Relaxed structures from a DFT study of interstitial Si at the Si core of the basal 90° Shockley partial in SiC (P63mc)

They can include metastable forms and reference structures, such as a clean host or a free molecule. Learned potentials proposed many of the starting structures, and made any amorphous part.

The defect in the dipole's cell (C448Si449, charge -2), relaxed in r2SCAN:
897
Lattice="19.5527 -20.1928 -1.5565 17.7566 20.1928 1.5522 0 0 12.3107" pbc="T T T"
Si 8.976 -2.388 -0.183
C 8.893 -5.503 -0.063
C 17.582 -17.969 -0.008
Si 19.368 -17.345 -0.004
C 19.454 -15.451 -0.007
Si 15.934 -14.802 -0.007
Si 21.241 -14.825 -0.008
C 15.969 -12.909 -0.008
C 21.283 -12.923 -0.01
Si 14.203 -12.28 -0.012
Si 19.511 -12.289 -0.01
Si 24.853 -12.311 -0.017
C 14.205 -10.404 -0.013
C 19.521 -10.397 -0.009
C 24.868 -10.403 -0.012
Si 12.43 -9.794 -0.017
Si 17.743 -9.768 -0.011
Si 23.089 -9.75 -0.011
Si 28.44 -9.776 -0.01
C 12.413 -7.918 -0.02
C 17.721 -7.875 -0.009
C 28.46 -7.863 0.002
C 23.086 -7.838 -0.009
Si 8.886 -7.353 -0.037
Si 14.173 -7.285 -0.012
Si 19.492 -7.239 -0.008
Si 24.874 -7.183 -0.012
Si 30.255 -7.237 0
C 14.13 -5.408 -0.008
C 19.434 -5.351 -0.005
C 24.854 -5.265 -0.01
C 30.303 -5.343 0.01
Si 10.647 -4.889 -0.019
Si 5.414 -4.812 -0.02
Si 15.875 -4.749 -0.004
Si 21.202 -4.699 -0.006
Si 32.116 -4.717 0.007
Si 26.663 -4.591 0.022
C 10.654 -3.058 -0.008
C 5.497 -2.926 -0.017
C 15.768 -2.858 0.004
C 21.054 -2.808 0.008
C 32.256 -2.821 0.026
Si 13.987 -2.256 0.006
Si 3.798 -2.239 0.014
Si 19.249 -2.194 0.007
Si 30.491 -2.164 0.031
Si 24.681 -2.074 -0.012
C 13.777 -0.369 0.03
C 19.02 -0.31 0.014
C 30.734 -0.269 0.011
C 36.017 -0.308 0.002
C 26.65 -2.642 0.137
C 4.06 -0.346 0.076
Si 5.934 0.242 0.126
Si 11.987 0.225 0.073
Si 27.337 0.541 0.444
Si 9.404 0.201 1.204
C 8.075 -3.028 1.364
Si 25.125 0.526 1.389
C 8.964 2.092 1.415
C 20.236 -17.981 1.539
C 22.119 -15.467 1.533
C 16.809 -15.434 1.531
Si 23.918 -14.852 1.525
Si 18.583 -14.81 1.531
C 13.326 -12.881 1.529
C 18.624 -12.913 1.529
C 23.953 -12.941 1.524
Si 16.856 -12.283 1.528
Si 22.178 -12.293 1.527
C 11.55 -10.407 1.523
C 16.861 -10.399 1.527
C 22.193 -10.393 1.528
C 27.542 -10.421 1.526
Si 9.774 -9.806 1.518
Si 15.085 -9.778 1.526
Si 20.411 -9.759 1.529
Si 25.764 -9.753 1.526
C 9.767 -7.94 1.509
C 15.064 -7.895 1.526
C 20.397 -7.859 1.53
C 25.771 -7.832 1.529
Si 11.532 -7.327 1.524
Si 16.826 -7.258 1.53
Si 22.177 -7.215 1.53
Si 27.563 -7.191 1.533
C 6.261 -5.454 1.516
C 11.51 -5.465 1.529
C 16.772 -5.373 1.534
C 22.13 -5.321 1.531
C 27.579 -5.276 1.545
Si 8.033 -4.877 1.458
Si 13.243 -4.789 1.53
Si 18.528 -4.724 1.535
Si 23.912 -4.654 1.527
Si 29.41 -4.672 1.544
C 2.901 -2.872 1.545
C 13.165 -2.899 1.543
C 18.399 -2.834 1.544
C 23.798 -2.761 1.523
Si 6.377 -2.358 1.528
Si 11.396 -2.313 1.527
Si 16.603 -2.217 1.547
Si 21.948 -2.164 1.531
C 21.686 -0.285 1.534
C 33.4 -0.292 1.534
Si 19.889 0.33 1.544
Si 35.18 0.33 1.542
C 19.713 2.225 1.542
C 24.911 2.384 1.531
Si 5.18 2.795 1.547
Si 10.749 2.753 1.517
Si 16.147 2.819 1.548
Si 21.461 2.87 1.538
C 5.247 4.694 1.538
C 10.685 4.654 1.532
C 16.061 4.711 1.543
C 21.386 4.759 1.541
C 31.919 4.775 1.547
Si 7.054 5.304 1.511
Si 12.468 5.31 1.54
Si 17.834 5.355 1.542
Si 23.14 5.414 1.542
Si 28.419 5.456 1.543
C 7.077 7.223 1.529
C 12.445 7.218 1.542
C 17.795 7.251 1.542
C 23.112 7.296 1.541
C 28.424 7.325 1.539
Si 10.657 7.845 1.54
Si 16.013 7.866 1.543
Si 21.339 7.892 1.541
Si 26.648 7.917 1.536
C 10.665 9.756 1.545
C 16.011 9.76 1.545
C 21.329 9.771 1.541
C 26.645 9.781 1.532
Si 14.234 10.394 1.546
Si 19.56 10.397 1.543
Si 24.869 10.386 1.536
C 19.577 12.288 1.546
C 24.869 12.254 1.534
Si 21.351 12.899 1.542
C 21.396 14.782 1.545
C 29.5 -2.776 1.559
Si 33.169 -2.186 1.556
C 11.151 -0.424 1.594
C 1.353 -0.318 1.557
C 16.376 -0.332 1.566
Si 3.155 0.302 1.572
Si 14.562 0.282 1.588
Si 29.974 0.371 1.579
C 3.354 2.193 1.555
C 14.373 2.175 1.553
C 30.086 2.279 1.562
Si 31.853 2.884 1.551
Si 26.653 3.004 1.584
C 26.655 4.862 1.562
C 14.262 12.298 1.551
Si 16.048 12.924 1.55
C 16.111 14.817 1.555
Si 17.903 15.447 1.554
C 18.023 17.343 1.561
Si 16.274 17.989 1.562
Si 27.698 -2.075 1.653
C 6.746 -0.523 1.762
C 28.229 -0.237 1.843
C 8.278 -0.528 2.476
Si 8.811 -2.359 2.908
Si 8.886 -7.34 3.044
C 8.881 -5.479 3.02
Si 24.692 -2.101 3.046
C 24.41 -0.219 3.008
Si 22.566 0.363 3.049
Si 7.939 2.716 2.974
C 7.952 4.637 3.028
C 17.584 -17.966 3.074
Si 19.368 -17.342 3.076
C 19.454 -15.449 3.072
Si 15.95 -14.782 3.07
Si 21.24 -14.822 3.07
C 15.979 -12.897 3.069
C 21.283 -12.921 3.067
Si 14.209 -12.277 3.068
Si 19.511 -12.288 3.069
Si 24.855 -12.312 3.06
C 14.208 -10.403 3.065
C 19.522 -10.396 3.068
C 24.869 -10.401 3.065
Si 12.432 -9.796 3.062
Si 17.743 -9.767 3.068
Si 23.087 -9.752 3.067
Si 28.438 -9.768 3.065
C 12.419 -7.926 3.058
C 17.722 -7.874 3.069
C 23.082 -7.843 3.069
C 28.454 -7.844 3.073
Si 14.175 -7.286 3.063
Si 19.494 -7.238 3.07
Si 24.867 -7.193 3.068
Si 30.249 -7.218 3.081
C 14.133 -5.409 3.065
C 19.439 -5.35 3.072
C 24.842 -5.288 3.067
C 30.288 -5.306 3.094
Si 5.415 -4.817 3.066
Si 10.621 -4.833 3.05
Si 15.874 -4.748 3.072
Si 21.209 -4.698 3.071
Si 32.11 -4.707 3.084
Si 26.639 -4.622 3.07
C 5.503 -2.94 3.075
C 10.576 -2.938 3.058
C 15.761 -2.856 3.08
C 21.084 -2.808 3.072
C 32.221 -2.812 3.094
C 26.583 -2.704 3.071
Si 13.975 -2.25 3.087
Si 3.793 -2.248 3.085
Si 19.266 -2.197 3.076
Si 30.446 -2.114 3.095
C 13.688 -0.369 3.143
C 3.975 -0.35 3.116
C 19.042 -0.313 3.078
C 30.859 -0.251 3.074
C 36.027 -0.305 3.091
Si 0.515 0.32 3.103
Si 17.244 0.309 3.089
Si 32.591 0.355 3.083
C 6.067 2.129 3.071
C 11.656 2.116 3.088
C 17.062 2.204 3.083
C 22.347 2.254 3.075
C 32.722 2.253 3.084
C 27.529 2.391 3.129
Si 2.487 2.83 3.097
Si 13.448 2.779 3.091
Si 18.82 2.843 3.079
Si 24.07 2.928 3.085
Si 34.489 2.867 3.083
Si 29.278 2.999 3.092
C 13.373 4.676 3.082
C 18.733 4.732 3.079
C 24.022 4.811 3.084
C 29.299 4.857 3.08
Si 9.757 5.274 3.067
Si 15.154 5.331 3.082
Si 20.495 5.376 3.078
Si 31.068 5.434 3.083
Si 25.77 5.466 3.084
C 9.758 7.199 3.077
C 15.122 7.234 3.082
C 20.458 7.267 3.078
C 25.762 7.332 3.077
Si 7.977 7.857 3.072
Si 13.335 7.852 3.083
Si 18.682 7.878 3.08
Si 23.988 7.914 3.076
Si 29.309 7.92 3.078
C 13.339 9.755 3.086
C 18.674 9.766 3.082
C 23.982 9.781 3.075
Si 11.561 10.403 3.088
Si 16.902 10.395 3.084
Si 22.212 10.395 3.079
C 11.588 12.316 3.098
C 16.927 12.293 3.088
C 22.22 12.276 3.08
Si 13.381 12.935 3.094
Si 18.706 12.917 3.086
Si 23.994 12.87 3.073
C 13.441 14.83 3.102
C 18.765 14.806 3.09
Si 20.547 15.427 3.087
Si 15.244 15.458 3.098
C 15.373 17.354 3.108
Si 18.925 17.978 3.101
Si 5.766 0.239 3.15
Si 11.816 0.216 3.189
Si 27.912 0.576 3.454
Si 8.339 0.211 4.296
C 8.061 -3.007 4.498
Si 29.988 0.545 4.524
C 8.793 2.078 4.505
C 20.229 -17.98 4.617
Si 22.034 -17.36 4.617
C 22.117 -15.466 4.608
C 16.806 -15.435 4.611
Si 23.916 -14.851 4.6
Si 18.581 -14.811 4.612
C 13.327 -12.881 4.606
C 18.623 -12.914 4.608
C 23.952 -12.941 4.599
Si 16.856 -12.283 4.609
Si 22.177 -12.294 4.605
C 11.551 -10.407 4.601
C 16.86 -10.399 4.608
C 22.192 -10.395 4.606
C 27.541 -10.422 4.598
Si 9.774 -9.807 4.595
Si 15.084 -9.777 4.606
Si 20.411 -9.759 4.608
Si 25.764 -9.753 4.605
C 9.768 -7.942 4.583
C 15.063 -7.893 4.605
C 20.396 -7.86 4.609
C 25.768 -7.832 4.609
Si 11.531 -7.325 4.589
Si 16.826 -7.258 4.608
Si 22.176 -7.216 4.609
Si 27.558 -7.185 4.61
C 6.262 -5.46 4.599
C 11.509 -5.459 4.583
C 16.771 -5.373 4.61
C 22.131 -5.322 4.61
C 27.556 -5.26 4.617
Si 8.025 -4.869 4.557
Si 13.249 -4.801 4.605
Si 18.528 -4.725 4.61
Si 23.915 -4.658 4.608
Si 29.36 -4.611 4.615
C 2.904 -2.865 4.627
C 13.179 -2.921 4.615
C 18.4 -2.835 4.609
C 23.813 -2.762 4.599
C 29.375 -2.64 4.616
Si 11.415 -2.366 4.628
Si 6.381 -2.3 4.612
Si 16.606 -2.218 4.616
Si 21.959 -2.161 4.609
Si 33.166 -2.181 4.619
Si 27.386 -2.061 4.627
C 16.392 -0.333 4.622
C 21.704 -0.282 4.589
C 33.401 -0.288 4.629
Si 14.589 0.284 4.64
Si 19.898 0.331 4.606
Si 35.178 0.334 4.631
Si 25.128 0.399 4.641
C 3.367 2.187 4.641
C 14.39 2.177 4.623
C 19.711 2.224 4.615
C 24.951 2.305 4.618
C 30.158 2.404 4.621
Si 10.68 2.681 4.601
Si 5.2 2.781 4.632
Si 16.155 2.822 4.62
Si 21.461 2.864 4.615
Si 31.901 2.937 4.623
Si 26.657 3.023 4.631
C 10.652 4.613 4.612
C 5.254 4.684 4.619
C 16.066 4.712 4.619
C 21.384 4.756 4.613
C 31.946 4.813 4.621
C 26.649 4.879 4.619
Si 7.061 5.291 4.59
Si 12.45 5.29 4.618
Si 17.836 5.356 4.617
Si 23.133 5.424 4.611
Si 28.421 5.46 4.623
C 7.079 7.215 4.606
C 12.436 7.208 4.62
C 17.797 7.252 4.618
C 23.108 7.303 4.612
C 28.424 7.33 4.618
Si 10.653 7.846 4.617
Si 16.015 7.866 4.62
Si 21.336 7.895 4.615
Si 26.647 7.925 4.615
C 10.662 9.758 4.622
C 16.012 9.76 4.623
C 21.327 9.774 4.617
C 26.644 9.786 4.61
Si 14.236 10.395 4.624
Si 19.559 10.397 4.621
Si 24.869 10.391 4.613
C 14.266 12.298 4.63
C 19.576 12.288 4.624
C 24.869 12.261 4.611
Si 16.051 12.923 4.629
Si 21.35 12.9 4.621
C 16.116 14.816 4.634
C 21.395 14.781 4.624
Si 17.907 15.448 4.632
C 18.031 17.345 4.641
Si 16.284 17.99 4.643
C 6.595 -0.404 4.691
C 1.366 -0.317 4.655
C 26.885 -0.255 4.672
Si 3.182 0.297 4.675
C 11.02 -0.537 4.838
C 9.481 -0.557 5.516
Si 8.976 -2.388 5.973
Si 15.933 -14.8 6.148
Si 21.238 -14.826 6.149
C 15.97 -12.908 6.146
C 21.282 -12.925 6.145
Si 14.204 -12.28 6.147
Si 19.51 -12.29 6.147
Si 24.852 -12.312 6.137
C 14.205 -10.404 6.145
C 19.521 -10.399 6.146
C 24.867 -10.404 6.142
Si 12.43 -9.793 6.141
Si 17.742 -9.768 6.147
Si 23.086 -9.754 6.146
Si 28.441 -9.776 6.135
C 12.413 -7.917 6.136
C 17.721 -7.876 6.147
C 28.459 -7.863 6.135
C 23.08 -7.845 6.148
Si 8.886 -7.354 6.12
Si 14.173 -7.285 6.144
Si 19.491 -7.24 6.148
Si 30.247 -7.219 6.139
C 8.893 -5.504 6.093
C 14.131 -5.408 6.148
C 19.434 -5.352 6.149
C 30.284 -5.305 6.136
Si 10.647 -4.889 6.137
Si 5.415 -4.812 6.136
Si 21.202 -4.7 6.147
Si 32.103 -4.7 6.147
C 10.653 -3.058 6.148
C 5.498 -2.926 6.14
C 21.058 -2.808 6.133
C 32.217 -2.799 6.138
Si 19.253 -2.195 6.144
Si 30.444 -2.108 6.123
C 19.031 -0.31 6.145
C 30.717 -0.218 6.106
Si 32.519 0.365 6.14
C 11.684 2.117 6.143
C 27.524 2.46 6.147
Si 7.95 2.72 6.093
Si 24.055 2.946 6.138
C 7.955 4.64 6.128
C 24.014 4.826 6.138
Si 9.757 5.277 6.146
Si 7.977 7.857 6.147
C 17.57 -17.97 6.156
Si 19.361 -17.346 6.157
C 19.45 -15.453 6.152
Si 24.866 -7.192 6.151
C 24.838 -5.281 6.157
Si 15.876 -4.75 6.15
Si 26.641 -4.622 6.175
C 15.77 -2.859 6.157
C 26.583 -2.705 6.173
Si 13.988 -2.256 6.16
Si 3.799 -2.238 6.171
Si 24.637 -2.106 6.181
C 13.778 -0.369 6.183
C 4.06 -0.346 6.233
C 24.253 -0.275 6.161
C 36.011 -0.305 6.175
Si 11.988 0.225 6.227
Si 0.498 0.321 6.183
Si 17.23 0.31 6.162
Si 22.506 0.346 6.158
C 6.098 2.138 6.187
C 17.055 2.204 6.16
C 22.334 2.252 6.15
C 32.711 2.255 6.163
Si 13.461 2.79 6.154
Si 18.815 2.843 6.154
Si 34.482 2.865 6.166
Si 29.274 2.981 6.153
C 13.378 4.683 6.156
C 18.732 4.733 6.155
C 29.301 4.852 6.161
Si 15.158 5.334 6.156
Si 20.495 5.378 6.152
Si 31.066 5.434 6.16
Si 25.766 5.473 6.153
C 9.758 7.201 6.154
C 15.124 7.235 6.158
C 20.459 7.269 6.154
C 25.761 7.337 6.152
Si 13.336 7.852 6.157
Si 18.682 7.878 6.157
Si 23.987 7.915 6.152
Si 29.31 7.92 6.158
C 13.339 9.755 6.161
C 18.674 9.766 6.16
C 23.981 9.782 6.152
Si 11.561 10.403 6.161
Si 16.902 10.395 6.162
Si 22.211 10.395 6.156
C 11.589 12.316 6.166
C 16.928 12.293 6.167
C 22.22 12.275 6.158
Si 13.382 12.938 6.168
Si 18.706 12.917 6.165
Si 23.994 12.867 6.153
C 13.441 14.834 6.173
C 18.766 14.807 6.17
Si 20.548 15.43 6.167
Si 15.243 15.459 6.172
C 15.37 17.356 6.176
Si 18.927 17.979 6.184
Si 5.934 0.242 6.282
Si 27.152 0.647 6.263
Si 9.405 0.201 7.359
C 8.076 -3.028 7.52
Si 27.808 -1.991 7.52
Si 8.034 -4.878 7.614
C 28.189 -0.158 7.558
Si 25.139 0.576 7.635
C 8.965 2.091 7.571
C 20.23 -17.983 7.696
C 22.117 -15.469 7.689
C 16.795 -15.444 7.689
Si 23.917 -14.853 7.68
Si 18.574 -14.816 7.689
C 13.322 -12.895 7.684
C 18.619 -12.918 7.686
C 23.952 -12.943 7.679
Si 16.851 -12.29 7.686
Si 22.177 -12.298 7.683
C 11.55 -10.412 7.681
C 16.859 -10.404 7.685
C 22.191 -10.4 7.683
C 27.543 -10.421 7.677
Si 9.774 -9.809 7.676
Si 15.084 -9.781 7.684
Si 20.409 -9.763 7.685
Si 25.763 -9.76 7.681
C 9.767 -7.942 7.665
C 15.064 -7.896 7.682
C 20.39 -7.865 7.686
C 25.768 -7.845 7.685
Si 11.532 -7.327 7.681
Si 16.826 -7.258 7.686
Si 22.168 -7.224 7.688
Si 27.568 -7.219 7.675
C 6.262 -5.455 7.673
C 11.511 -5.465 7.685
C 16.772 -5.373 7.688
C 22.114 -5.333 7.689
C 27.59 -5.332 7.667
Si 13.244 -4.789 7.686
Si 18.527 -4.724 7.689
Si 23.892 -4.666 7.7
Si 29.4 -4.669 7.685
C 2.899 -2.871 7.701
C 13.167 -2.899 7.698
C 18.404 -2.831 7.69
C 23.706 -2.78 7.674
C 29.538 -2.766 7.662
Si 6.378 -2.359 7.684
Si 11.397 -2.313 7.683
Si 16.606 -2.216 7.698
Si 21.899 -2.159 7.674
Si 33.136 -2.181 7.694
C 11.153 -0.424 7.749
C 1.352 -0.318 7.717
C 16.379 -0.331 7.714
C 21.63 -0.28 7.68
C 33.33 -0.285 7.704
Si 3.155 0.301 7.73
Si 14.564 0.282 7.739
Si 19.862 0.334 7.688
Si 35.143 0.332 7.709
Si 29.91 0.423 7.662
C 3.353 2.192 7.712
C 14.374 2.175 7.706
C 19.7 2.229 7.691
C 30.088 2.301 7.691
C 24.891 2.436 7.681
Si 5.18 2.795 7.704
Si 10.75 2.753 7.672
Si 16.147 2.82 7.7
Si 21.448 2.878 7.685
Si 31.849 2.892 7.699
Si 26.632 3.061 7.679
C 5.247 4.694 7.694
C 10.685 4.654 7.688
C 16.062 4.711 7.697
C 21.382 4.766 7.688
C 31.92 4.78 7.699
C 26.648 4.904 7.692
Si 7.054 5.304 7.666
Si 12.468 5.309 7.696
Si 17.835 5.355 7.695
Si 23.138 5.419 7.688
Si 28.422 5.459 7.7
C 7.077 7.223 7.683
C 12.445 7.217 7.697
C 17.797 7.251 7.696
C 23.112 7.3 7.691
C 28.427 7.329 7.697
Si 10.656 7.844 7.694
Si 16.014 7.866 7.698
Si 21.339 7.893 7.693
Si 26.648 7.916 7.697
C 10.664 9.755 7.698
C 16.011 9.76 7.701
C 21.328 9.772 7.695
C 26.645 9.781 7.69
Si 14.235 10.395 7.702
Si 19.56 10.397 7.699
Si 24.868 10.385 7.692
C 14.263 12.299 7.706
C 19.577 12.288 7.702
C 24.869 12.254 7.689
Si 16.049 12.925 7.706
Si 21.352 12.9 7.699
C 16.112 14.818 7.711
C 21.397 14.782 7.702
Si 17.903 15.448 7.71
C 18.022 17.345 7.718
Si 16.272 17.991 7.718
C 6.748 -0.523 7.917
C 8.279 -0.529 8.631
Si 27.083 0.587 8.87
Si 8.812 -2.359 9.063
Si 7.94 2.716 9.13
C 17.566 -17.972 9.228
Si 19.358 -17.347 9.231
C 19.447 -15.453 9.227
Si 15.926 -14.806 9.227
Si 21.236 -14.825 9.225
C 15.968 -12.914 9.225
C 21.28 -12.924 9.223
Si 14.202 -12.287 9.223
Si 19.508 -12.292 9.224
Si 24.855 -12.314 9.216
C 14.206 -10.41 9.222
C 19.52 -10.4 9.225
C 24.868 -10.406 9.221
Si 12.432 -9.799 9.218
Si 17.742 -9.77 9.224
Si 23.082 -9.762 9.223
Si 28.439 -9.773 9.22
C 12.42 -7.928 9.214
C 17.72 -7.877 9.225
C 23.07 -7.862 9.225
C 28.456 -7.855 9.228
Si 8.886 -7.341 9.199
Si 14.175 -7.287 9.219
Si 19.491 -7.24 9.226
Si 24.853 -7.216 9.226
Si 30.249 -7.23 9.225
C 8.882 -5.48 9.176
C 14.134 -5.409 9.221
C 19.432 -5.352 9.229
C 24.816 -5.331 9.227
C 30.292 -5.329 9.228
Si 5.415 -4.818 9.222
Si 10.621 -4.833 9.205
Si 26.653 -4.758 9.217
Si 15.875 -4.747 9.228
Si 21.199 -4.7 9.229
Si 32.103 -4.707 9.232
C 5.503 -2.94 9.231
C 10.577 -2.938 9.213
C 15.766 -2.854 9.235
C 21.06 -2.807 9.231
C 32.215 -2.807 9.237
Si 3.792 -2.248 9.24
Si 13.978 -2.25 9.242
Si 19.252 -2.192 9.233
Si 24.417 -1.977 9.216
C 19.02 -0.308 9.233
C 36.007 -0.307 9.244
C 24.165 -0.15 9.193
Si 17.233 0.311 9.244
Si 22.439 0.398 9.22
C 6.068 2.129 9.226
C 11.657 2.116 9.243
C 17.056 2.205 9.238
C 32.677 2.24 9.245
C 22.3 2.285 9.23
C 27.49 2.402 9.186
Si 13.449 2.778 9.246
Si 18.813 2.846 9.233
Si 29.235 2.937 9.227
Si 34.459 2.856 9.245
Si 24.036 2.955 9.232
C 7.952 4.637 9.183
C 13.374 4.676 9.237
C 18.732 4.735 9.233
C 24.01 4.831 9.236
C 29.289 4.818 9.236
Si 9.757 5.273 9.222
Si 15.155 5.331 9.238
Si 20.495 5.379 9.231
Si 25.773 5.447 9.247
Si 31.051 5.414 9.239
C 9.758 7.199 9.232
C 15.123 7.234 9.237
C 20.459 7.27 9.233
C 25.765 7.32 9.24
Si 7.978 7.857 9.226
Si 13.335 7.852 9.238
Si 18.683 7.878 9.235
Si 23.991 7.906 9.234
Si 29.307 7.913 9.237
C 13.338 9.756 9.24
C 18.674 9.766 9.237
C 23.983 9.776 9.231
Si 11.56 10.405 9.236
Si 16.902 10.396 9.24
Si 22.213 10.392 9.234
C 11.583 12.321 9.237
C 16.926 12.294 9.244
C 22.221 12.273 9.236
Si 13.376 12.942 9.242
Si 18.705 12.917 9.242
Si 23.994 12.868 9.229
C 13.432 14.84 9.245
C 18.764 14.807 9.246
Si 20.547 15.427 9.243
Si 15.235 15.463 9.248
Si 26.606 -2.489 9.293
Si 30.431 -2.146 9.25
C 3.977 -0.351 9.271
C 13.692 -0.368 9.297
C 30.652 -0.248 9.258
Si 5.768 0.239 9.305
Si 11.818 0.216 9.344
Si 0.505 0.318 9.258
Si 32.473 0.349 9.253
Si 2.484 2.828 9.254
C 15.351 17.362 9.252
Si 18.922 17.978 9.257
C 26.76 -0.058 10.489
Si 8.34 0.212 10.452
Si 9.775 -9.809 10.749
C 9.769 -7.944 10.737
Si 11.531 -7.325 10.744
C 11.509 -5.46 10.738
Si 8.025 -4.869 10.712
C 8.061 -3.008 10.653
Si 25.054 0.459 10.722
C 8.794 2.078 10.661
Si 7.062 5.291 10.745
C 20.23 -17.981 10.767
Si 22.035 -17.361 10.77
C 22.117 -15.467 10.762
C 16.797 -15.443 10.765
Si 23.917 -14.851 10.755
Si 18.576 -14.815 10.766
C 13.32 -12.897 10.763
C 18.62 -12.918 10.764
C 23.953 -12.942 10.755
Si 16.851 -12.29 10.763
Si 22.177 -12.296 10.761
C 11.55 -10.414 10.755
C 16.859 -10.404 10.762
C 22.191 -10.398 10.764
C 27.543 -10.422 10.757
Si 15.084 -9.78 10.76
Si 20.41 -9.761 10.763
Si 25.764 -9.758 10.761
C 15.063 -7.894 10.76
C 20.394 -7.862 10.765
C 25.771 -7.841 10.765
Si 16.825 -7.258 10.763
Si 22.173 -7.218 10.763
Si 27.566 -7.204 10.78
C 6.262 -5.461 10.753
C 16.77 -5.373 10.766
C 22.124 -5.325 10.766
C 27.586 -5.3 10.798
Si 13.25 -4.8 10.76
Si 18.526 -4.724 10.768
Si 23.906 -4.652 10.759
Si 29.414 -4.681 10.783
C 2.902 -2.866 10.78
C 13.181 -2.92 10.77
C 18.4 -2.832 10.774
C 23.734 -2.755 10.794
C 29.572 -2.802 10.832
Si 11.416 -2.366 10.783
Si 6.381 -2.3 10.766
Si 16.606 -2.216 10.776
Si 21.905 -2.154 10.785
Si 33.151 -2.189 10.779
C 6.596 -0.404 10.847
C 1.366 -0.319 10.803
C 16.39 -0.331 10.784
C 21.621 -0.276 10.768
C 33.353 -0.294 10.775
Si 3.182 0.297 10.827
Si 14.588 0.284 10.799
Si 19.854 0.334 10.778
Si 35.15 0.329 10.779
Si 29.812 0.413 10.835
C 3.367 2.187 10.794
C 14.389 2.177 10.78
C 19.696 2.23 10.776
C 24.885 2.35 10.765
C 30.051 2.293 10.787
Si 10.681 2.681 10.756
Si 5.2 2.78 10.787
Si 16.154 2.823 10.778
Si 21.442 2.882 10.772
Si 26.645 2.909 10.779
Si 31.826 2.881 10.783
C 10.653 4.613 10.767
C 5.254 4.684 10.774
C 16.066 4.712 10.775
C 21.379 4.768 10.775
C 26.655 4.81 10.781
C 31.912 4.771 10.78
Si 12.451 5.29 10.773
Si 17.837 5.356 10.774
Si 23.133 5.425 10.773
Si 28.413 5.425 10.777
C 7.08 7.215 10.761
C 12.437 7.207 10.774
C 17.798 7.252 10.774
C 23.108 7.302 10.773
C 28.423 7.306 10.774
Si 10.654 7.846 10.771
Si 16.015 7.866 10.775
Si 21.337 7.894 10.773
Si 26.65 7.911 10.773
C 10.664 9.758 10.775
C 16.011 9.761 10.778
C 21.327 9.772 10.773
C 26.646 9.776 10.767
Si 14.234 10.397 10.778
Si 19.559 10.397 10.776
Si 24.871 10.384 10.769
C 14.261 12.301 10.781
C 19.576 12.287 10.78
C 24.87 12.257 10.766
Si 16.047 12.926 10.782
Si 21.351 12.898 10.776
C 16.109 14.82 10.785
C 21.396 14.779 10.779
Si 17.902 15.449 10.786
C 18.019 17.347 10.794
Si 16.268 17.99 10.794
C 11.022 -0.537 10.993
Si 27.819 -2.029 11.066
C 28.072 -0.221 11.255
C 9.482 -0.557 11.671
Si 7.951 2.72 12.248
C 24.244 -0.227 12.259
Si 0.501 0.32 12.328
Si 17.224 0.31 12.331
Si 32.52 0.345 12.318
Si 22.483 0.365 12.288
C 6.098 2.138 12.342
C 11.684 2.117 12.299
C 17.054 2.204 12.321
C 32.687 2.239 12.318
C 22.326 2.262 12.306
Si 13.461 2.79 12.31
Si 18.814 2.844 12.317
Si 29.236 2.937 12.338
Si 34.467 2.857 12.319
Si 24.048 2.953 12.296
C 7.956 4.64 12.283
C 13.378 4.683 12.312
C 18.731 4.733 12.315
C 24.015 4.824 12.311
C 29.287 4.815 12.323
Si 9.758 5.277 12.301
Si 15.158 5.334 12.312
Si 20.494 5.379 12.314
Si 25.78 5.434 12.313
Si 31.051 5.412 12.318
C 9.759 7.201 12.309
C 15.124 7.235 12.314
C 20.458 7.27 12.313
C 25.767 7.31 12.31
Si 7.978 7.857 12.304
Si 13.336 7.852 12.312
Si 18.682 7.879 12.314
Si 23.992 7.904 12.311
Si 29.306 7.911 12.31
C 13.34 9.754 12.315
C 18.673 9.766 12.315
C 23.985 9.774 12.309
Si 11.561 10.401 12.316
Si 16.901 10.396 12.317
Si 22.214 10.391 12.312
C 11.587 12.312 12.321
C 16.925 12.294 12.32
C 22.221 12.272 12.313
Si 13.378 12.937 12.322
Si 18.705 12.917 12.319
Si 23.995 12.866 12.307
C 13.437 14.834 12.326
C 18.763 14.808 12.323
Si 20.547 15.43 12.321
Si 15.239 15.46 12.327
C 15.36 17.357 12.332
Si 18.924 17.978 12.336
C 27.487 2.376 12.379
